Relaxed structures: F-43m BAs(110) on Ia-3 Sc2O3(110)

4 cells of BAs(110) on 1 of Sc2O3(110), with [1-11] along [1-1-1]; the film is strained by +2.9% and +2.9% in the plane and −0.6% along its normal. The learned potential PET-MAD placed the film on the substrate, for up to three pairs of terminations. DFT then relaxed up to 6 Å on each side of the interface, with the rest of the substrate held and the rest of the film rigid, and the same atoms of each slab alone.

The interface (56 As, 56 B, 72 O and 48 Sc atoms), relaxed in r2SCAN+rVV10:
232
Lattice="8.5228 0 0 -2.8409 8.0354 0 0 0 57.6" pbc="T T F"
O 0.885 1.275 7.297
O 0.315 6.831 7.292
O 5.252 0.991 7.382
Sc 4.626 2.942 7.413
O 3.568 4.7 7.454
Sc 7.327 1.28 7.598
O 6.525 3.292 7.61
Sc 1.642 5.369 7.575
Sc -1.615 7.319 7.742
O 4.826 7.355 7.654
Sc 4.08 0.155 8.796
O 0.819 4.048 8.777
O 3.53 2.274 8.936
Sc 4.32 6.022 9.036
Sc 1.431 2.044 9.1
O 6.374 5.714 9.086
O 2.201 6.366 9.203
Sc -1.215 3.912 9.397
O 2.016 0.049 9.456
O -0.637 1.825 9.465
O 4.854 0.717 10.697
Sc 1.647 4.875 10.668
O 4.861 7.302 10.714
O 3.778 4.79 10.785
Sc 4.061 2.735 10.911
Sc -1.639 6.75 10.885
O 1.902 2.85 11.043
O 6.09 3.157 10.968
O -0.4 5.02 11.043
Sc 6.887 1.134 11.135
O -0.671 7.935 12.28
O 1.902 5.987 12.353
Sc 4.059 6.17 12.354
O -0.413 2.155 12.528
Sc 4.261 0 12.602
Sc -1.421 4.018 12.602
O 6.095 5.88 12.676
O 6.353 0.101 12.924
Sc 1.623 1.865 12.85
O 3.78 2.048 12.85
Sc -1.218 6.888 14.093
O 6.095 3.023 14.178
O 3.78 5.217 14.183
Sc 7.305 1.291 14.341
O -0.413 4.885 14.252
Sc 1.623 5.309 14.341
O 1.902 3.248 14.431
O 0.818 0.727 14.505
O 0.818 7.311 14.5
Sc 4.059 3.157 14.59
Sc 6.9 4.161 15.833
O -2.17 6.255 15.833
O 3.659 8.032 15.759
O 3.512 1.679 16.008
Sc 1.421 2.009 16.081
Sc 4.261 6.027 16.081
O -0.671 2.338 16.155
O 2.17 5.798 16.33
Sc 1.623 7.892 16.329
O 4.864 4.021 16.403
Sc 7.305 0.861 17.573
O 0.939 0.77 17.731
O 2.023 3.291 17.657
O -0.818 4.742 17.663
Sc 4.059 2.727 17.821
Sc -1.623 6.744 17.821
O 0.413 7.168 17.911
O 5.269 0.995 17.985
O 4.743 6.836 17.979
Sc 1.218 5.165 18.069
O 5.01 3.917 19.239
O 7.584 1.969 19.312
Sc 1.218 2.152 19.312
O 2.428 6.173 19.487
Sc 4.261 0 19.561
O 3.254 1.862 19.634
Sc -1.421 4.018 19.561
Sc 4.464 5.883 19.809
O -1.902 6.066 19.809
O 0.671 4.119 19.883
O 0.939 1.2 21.142
Sc 4.464 2.87 21.052
O 0.413 7.04 21.137
O 5.269 0.867 21.21
Sc 7.305 1.291 21.3
Sc 1.623 5.309 21.3
O 4.743 7.266 21.39
O 6.5 3.294 21.459
O 3.659 4.745 21.464
Sc -1.623 7.174 21.549
O 0.791 4.002 22.702
Sc 4.069 0.14 22.792
O 3.522 2.228 22.796
Sc 1.418 1.997 23.03
O 6.346 5.701 22.966
Sc 4.267 6.027 23.038
O 2.19 6.362 23.06
O 7.824 1.754 23.294
Sc -1.224 3.876 23.28
O -0.831 8.021 23.307
Sc 1.645 4.873 24.484
O 3.83 4.758 24.643
O 4.876 0.778 24.657
O 4.877 7.269 24.74
Sc 4.046 2.717 24.782
Sc -1.608 6.77 24.777
O 1.974 2.827 24.894
O 6.081 3.189 24.896
O -0.435 5.053 24.942
Sc 6.925 1.153 25.076
O 2.187 0.035 25.913
O 2.023 6.169 25.896
O -0.334 2.292 26.163
Sc 3.982 6.099 26.282
Sc -1.382 3.955 26.434
Sc 1.313 7.901 26.444
Sc 1.544 1.742 26.62
O 3.62 1.92 26.992
O 6.075 5.769 26.995
O 3.414 8.034 27.017
B 6.657 0.463 28.337
B 3.883 2.434 28.334
B -1.994 6.312 28.301
As 3.078 4.41 28.385
As 0.182 6.314 28.417
As 0.24 0.313 28.477
As 5.973 2.471 28.465
B 1.072 4.533 28.77
As 3.074 1.347 30.037
As 3.056 7.393 30.042
B 0.957 1.312 30.129
As 0.201 3.294 30.108
B 3.783 5.41 30.126
As 5.887 5.356 30.07
B 0.943 7.392 30.119
B 6.616 3.388 30.159
B 3.786 2.36 31.744
B -1.909 6.385 31.749
As 0.223 0.337 31.785
B 6.619 0.357 31.751
As 5.902 2.348 31.784
B 0.964 4.395 31.776
As 3.067 4.363 31.76
As 0.215 6.372 31.763
As 3.063 1.347 33.436
B 0.938 1.357 33.436
As 0.222 3.356 33.436
B 6.62 3.366 33.436
B 3.779 5.375 33.436
As 5.904 5.365 33.436
B 0.938 7.384 33.436
As 3.063 7.374 33.436
As 0.222 0.343 35.116
B 6.62 0.353 35.116
B 3.779 2.362 35.116
As 5.904 2.352 35.116
B 0.938 4.371 35.116
As 3.063 4.361 35.116
B -1.902 6.38 35.116
As 0.222 6.37 35.116
As 3.063 1.347 36.795
B 0.938 1.357 36.795
As 0.222 3.356 36.795
B 6.62 3.366 36.795
B 3.779 5.375 36.795
As 5.904 5.365 36.795
B 0.938 7.384 36.795
As 3.063 7.374 36.795
As 0.222 0.343 38.475
B 6.62 0.353 38.475
B 3.779 2.362 38.475
As 5.904 2.352 38.475
B 0.938 4.371 38.475
As 3.063 4.361 38.475
B -1.902 6.38 38.475
As 0.222 6.37 38.475
As 3.063 1.347 40.155
B 0.938 1.357 40.155
As 0.222 3.356 40.155
B 6.62 3.366 40.155
B 3.779 5.375 40.155
As 5.904 5.365 40.155
B 0.938 7.384 40.155
As 3.063 7.374 40.155
As 0.222 0.343 41.834
B 6.62 0.353 41.834
B 3.779 2.362 41.834
As 5.904 2.352 41.834
B 0.938 4.371 41.834
As 3.063 4.361 41.834
B -1.902 6.38 41.834
As 0.222 6.37 41.834
As 3.063 1.347 43.514
B 0.938 1.357 43.514
As 0.222 3.356 43.514
B 6.62 3.366 43.514
B 3.779 5.375 43.514
As 5.904 5.365 43.514
B 0.938 7.384 43.514
As 3.063 7.374 43.514
As 0.222 0.343 45.194
B 6.62 0.353 45.194
B 3.779 2.362 45.194
As 5.904 2.352 45.194
B 0.938 4.371 45.194
As 3.063 4.361 45.194
B -1.902 6.38 45.194
As 0.222 6.37 45.194
B 0.944 1.365 46.864
As 3.067 1.355 46.87
As 0.226 3.364 46.87
B 6.625 3.374 46.864
B 3.785 5.383 46.864
As 5.908 5.373 46.87
B 0.944 7.392 46.864
As 3.067 7.382 46.87
As 0.191 0.306 48.556
B 6.619 0.355 48.557
As 5.872 2.315 48.556
B 3.778 2.364 48.557
As 3.032 4.324 48.556
B 0.937 4.372 48.557
As 0.191 6.333 48.556
B -1.904 6.381 48.557
B 1.082 1.569 49.818
B 6.764 3.578 49.818
B 3.923 5.587 49.818
B 1.082 7.596 49.818
As 3.076 1.375 50.313
As 0.235 3.384 50.313
As 5.917 5.392 50.313
As 3.076 7.401 50.313

The strained slab of F-43m BAs(110) alone (56 As and 56 B atoms), relaxed in r2SCAN+rVV10:
112
Lattice="8.5228 0 0 -2.8409 8.0354 0 0 0 35.84" pbc="T T F"
As 0.235 0.362 6.919
As 5.917 2.371 6.919
As 3.075 4.381 6.919
As 0.235 6.389 6.918
B 6.766 0.559 7.433
B 3.925 2.568 7.434
B 1.083 4.577 7.432
B -1.757 6.585 7.432
B 0.93 1.342 8.687
As 3.027 1.295 8.686
As 0.186 3.304 8.686
B 6.612 3.351 8.688
As 5.868 5.312 8.685
B 3.77 5.36 8.688
As 3.027 7.322 8.686
B 0.93 7.369 8.687
As 0.215 0.333 10.36
B 6.62 0.35 10.37
As 5.897 2.342 10.36
B 3.779 2.359 10.37
B 0.937 4.368 10.369
As 3.056 4.351 10.36
B -1.903 6.376 10.369
As 0.216 6.36 10.36
B 0.932 1.345 12.039
As 3.057 1.335 12.039
As 0.216 3.344 12.039
B 6.614 3.354 12.039
B 3.773 5.363 12.039
As 5.898 5.353 12.039
B 0.932 7.372 12.039
As 3.057 7.362 12.039
As 0.216 0.331 13.718
B 6.614 0.341 13.718
B 3.773 2.349 13.718
As 5.898 2.339 13.718
As 3.057 4.348 13.718
B 0.932 4.358 13.718
B -1.909 6.367 13.718
As 0.216 6.357 13.718
B 0.932 1.345 15.398
As 3.057 1.335 15.398
As 0.216 3.344 15.398
B 6.614 3.354 15.398
B 3.773 5.363 15.398
As 5.898 5.353 15.398
B 0.932 7.372 15.398
As 3.057 7.362 15.398
As 0.216 0.331 17.078
B 6.614 0.341 17.078
B 3.773 2.349 17.078
As 5.898 2.339 17.078
As 3.057 4.348 17.078
B 0.932 4.358 17.078
B -1.909 6.367 17.078
As 0.216 6.357 17.078
B 0.932 1.345 18.757
As 3.057 1.335 18.757
As 0.216 3.344 18.757
B 6.614 3.354 18.757
B 3.773 5.363 18.757
As 5.898 5.353 18.757
B 0.932 7.372 18.757
As 3.057 7.362 18.757
As 0.216 0.331 20.437
B 6.614 0.341 20.437
B 3.773 2.349 20.437
As 5.898 2.339 20.437
As 3.057 4.348 20.437
B 0.932 4.358 20.437
B -1.909 6.367 20.437
As 0.216 6.357 20.437
B 0.932 1.345 22.117
As 3.057 1.335 22.117
As 0.216 3.344 22.117
B 6.614 3.354 22.117
B 3.773 5.363 22.117
As 5.898 5.353 22.117
B 0.932 7.372 22.117
As 3.057 7.362 22.117
As 0.216 0.331 23.796
B 6.614 0.341 23.796
B 3.773 2.349 23.796
As 5.898 2.339 23.796
As 3.057 4.348 23.796
B 0.932 4.358 23.796
B -1.909 6.367 23.796
As 0.216 6.357 23.796
As 3.061 1.343 25.473
B 0.937 1.353 25.467
As 0.22 3.352 25.473
B 6.619 3.362 25.467
B 3.778 5.37 25.467
As 5.902 5.361 25.473
B 0.937 7.379 25.467
As 3.061 7.369 25.473
As 0.184 0.294 27.158
B 6.613 0.342 27.16
As 5.866 2.303 27.158
B 3.772 2.351 27.16
As 3.025 4.311 27.158
B 0.931 4.36 27.16
As 0.184 6.32 27.158
B -1.91 6.369 27.16
B 1.076 1.557 28.421
B 6.757 3.566 28.421
B 3.916 5.575 28.421
B 1.076 7.584 28.421
As 3.07 1.362 28.916
As 0.229 3.371 28.916
As 5.911 5.38 28.916
As 3.07 7.389 28.916

The interface (56 As, 56 B, 72 O and 48 Sc atoms), relaxed in r2SCAN+rVV10:
232
Lattice="8.5228 0 0 -2.8409 8.0354 0 0 0 57.6" pbc="T T F"
O 5.066 3.939 7.296
O 7.678 1.97 7.377
O 3.161 1.71 7.529
O 2.603 6.439 7.511
Sc 1.154 2.233 7.55
Sc 7.046 3.997 7.719
Sc 1.405 8.003 7.732
O 0.702 4.106 7.859
Sc 4.493 5.791 7.885
O -1.932 6.009 7.879
Sc 4.391 2.844 8.889
O 0.416 7.025 9.125
O 5.226 0.878 9.183
O 0.933 1.186 9.205
Sc 1.641 5.304 9.199
Sc 7.297 1.265 9.282
O 3.645 4.728 9.428
O 4.749 7.262 9.443
O 6.461 3.25 9.486
Sc -1.66 7.117 9.532
O 0.826 4.019 10.689
Sc 4.036 0.143 10.826
O 3.503 2.229 10.763
O 6.346 5.679 10.973
Sc 4.25 6.023 11.048
Sc 1.421 2.01 11.064
O 2.167 6.352 11.088
O 7.85 1.783 11.288
Sc -1.213 3.865 11.287
O -0.802 8.019 11.358
Sc 1.623 4.879 12.51
O 4.864 0.724 12.6
O 4.864 7.308 12.595
O 3.78 4.787 12.669
Sc 4.059 2.727 12.759
O 6.095 3.15 12.848
Sc -1.623 6.744 12.759
O 1.902 2.818 12.917
O -0.413 5.013 12.922
Sc 6.9 1.148 13.007
O 1.902 5.987 14.25
Sc 4.059 6.17 14.25
O -0.671 7.935 14.176
O -0.413 2.155 14.425
Sc 4.261 0 14.498
Sc -1.421 4.018 14.498
O 6.095 5.88 14.572
Sc 1.623 1.865 14.747
O 3.78 2.048 14.747
O 6.353 0.101 14.82
Sc -1.218 6.888 15.99
O 6.095 3.023 16.074
O -0.413 4.885 16.148
O 3.78 5.217 16.079
Sc 7.305 1.291 16.238
Sc 1.623 5.309 16.238
O 1.902 3.248 16.328
O 0.818 0.727 16.402
O 0.818 7.311 16.396
Sc 4.059 3.157 16.486
Sc 6.9 4.161 17.729
O -2.17 6.255 17.729
O 3.659 8.032 17.656
O 3.512 1.679 17.904
Sc 1.421 2.009 17.978
Sc 4.261 6.027 17.978
O -0.671 2.338 18.051
O 2.17 5.798 18.226
Sc 1.623 7.892 18.226
O 4.864 4.021 18.3
Sc 7.305 0.861 19.469
O 0.939 0.77 19.627
O 2.023 3.291 19.554
O -0.818 4.742 19.559
Sc 4.059 2.727 19.717
Sc -1.623 6.744 19.717
O 0.413 7.168 19.807
O 5.269 0.995 19.881
O 4.743 6.836 19.876
Sc 1.218 5.165 19.966
O 5.01 3.917 21.135
O 7.584 1.969 21.209
Sc 1.218 2.152 21.209
O 2.428 6.173 21.383
Sc 4.261 0 21.457
O 3.254 1.862 21.531
Sc -1.421 4.018 21.457
Sc 4.464 5.883 21.705
O -1.902 6.066 21.705
O 0.671 4.119 21.779
O 0.952 1.197 23.032
Sc 4.453 2.858 22.978
O 0.395 7.059 23.045
O 5.255 0.871 23.129
Sc 7.298 1.268 23.156
Sc 1.605 5.313 23.183
O 6.537 3.291 23.31
O 3.631 4.757 23.312
O 4.737 7.26 23.253
Sc -1.653 7.181 23.428
Sc 3.98 0.151 24.695
O 3.416 2.152 24.652
O 0.765 4.017 24.662
O 6.307 5.728 24.89
Sc 4.188 5.994 24.908
Sc 1.398 1.982 24.955
O 2.137 6.452 24.985
O 7.924 1.547 25.137
Sc -1.295 3.872 25.132
O -0.868 7.98 25.277
O 5.897 2.773 25.984
O 3.526 4.593 26.036
Sc 1.619 4.906 26.385
Sc 6.758 1.088 26.685
Sc 4.063 2.836 26.687
Sc -1.681 6.737 26.669
O 4.684 0.754 26.896
O 1.898 2.844 26.978
O -0.59 5.005 27.047
O 4.814 7.137 26.969
B 4.387 0.316 28.273
B 1.594 2.375 28.335
B 4.463 6.518 28.327
B -1.096 4.491 28.374
As 5.264 4.524 28.45
As 2.285 0.37 28.473
As -0.487 2.473 28.517
As 2.339 6.426 28.466
As 5.196 1.474 30.021
As 2.387 3.473 30.048
B 7.311 1.454 30.143
B 4.524 3.498 30.113
As -0.441 5.493 30.103
B 1.668 5.463 30.147
As 5.201 7.505 30.075
B -1.203 7.468 30.164
B 4.486 0.449 31.739
B 1.659 2.453 31.747
As 2.368 0.46 31.789
As -0.473 2.47 31.786
B -1.188 4.461 31.763
As 5.213 4.479 31.786
As 2.376 6.486 31.785
B 4.487 6.474 31.757
As 5.211 1.464 33.443
B 7.335 1.454 33.443
As 2.37 3.473 33.443
B 4.494 3.463 33.443
As -0.471 5.481 33.443
B 1.653 5.472 33.443
B -1.188 7.481 33.443
As 5.211 7.49 33.443
As 2.37 0.459 35.123
B 4.494 0.45 35.123
As -0.471 2.468 35.123
B 1.653 2.459 35.123
B -1.188 4.468 35.123
As 5.211 4.477 35.123
As 2.37 6.486 35.123
B 4.494 6.477 35.123
As 5.211 1.464 36.802
B 7.335 1.454 36.802
As 2.37 3.473 36.802
B 4.494 3.463 36.802
As -0.471 5.481 36.802
B 1.653 5.472 36.802
B -1.188 7.481 36.802
As 5.211 7.49 36.802
As 2.37 0.459 38.482
B 4.494 0.45 38.482
As -0.471 2.468 38.482
B 1.653 2.459 38.482
B -1.188 4.468 38.482
As 5.211 4.477 38.482
As 2.37 6.486 38.482
B 4.494 6.477 38.482
As 5.211 1.464 40.162
B 7.335 1.454 40.162
As 2.37 3.473 40.162
B 4.494 3.463 40.162
As -0.471 5.481 40.162
B 1.653 5.472 40.162
B -1.188 7.481 40.162
As 5.211 7.49 40.162
As 2.37 0.459 41.841
B 4.494 0.45 41.841
As -0.471 2.468 41.841
B 1.653 2.459 41.841
B -1.188 4.468 41.841
As 5.211 4.477 41.841
As 2.37 6.486 41.841
B 4.494 6.477 41.841
As 5.211 1.464 43.521
B 7.335 1.454 43.521
As 2.37 3.473 43.521
B 4.494 3.463 43.521
As -0.471 5.481 43.521
B 1.653 5.472 43.521
B -1.188 7.481 43.521
As 5.211 7.49 43.521
As 2.37 0.459 45.201
B 4.494 0.45 45.201
As -0.471 2.468 45.201
B 1.653 2.459 45.201
B -1.188 4.468 45.201
As 5.211 4.477 45.201
As 2.37 6.486 45.201
B 4.494 6.477 45.201
B 7.329 1.447 46.871
As 5.205 1.457 46.877
As 2.364 3.466 46.877
B 4.488 3.456 46.871
As -0.477 5.475 46.877
B 1.647 5.465 46.871
B -1.194 7.474 46.871
As 5.205 7.484 46.877
As 2.395 0.501 48.563
B 4.492 0.451 48.564
As -0.446 2.51 48.563
B 1.651 2.46 48.564
B -1.19 4.468 48.564
As 5.236 4.519 48.563
As 2.395 6.528 48.563
B 4.492 6.477 48.564
B 7.183 1.249 49.825
B 4.342 3.258 49.825
B 1.501 5.266 49.825
B -1.34 7.275 49.825
As 5.19 1.442 50.32
As 2.349 3.451 50.32
As -0.492 5.46 50.32
As 5.19 7.469 50.32
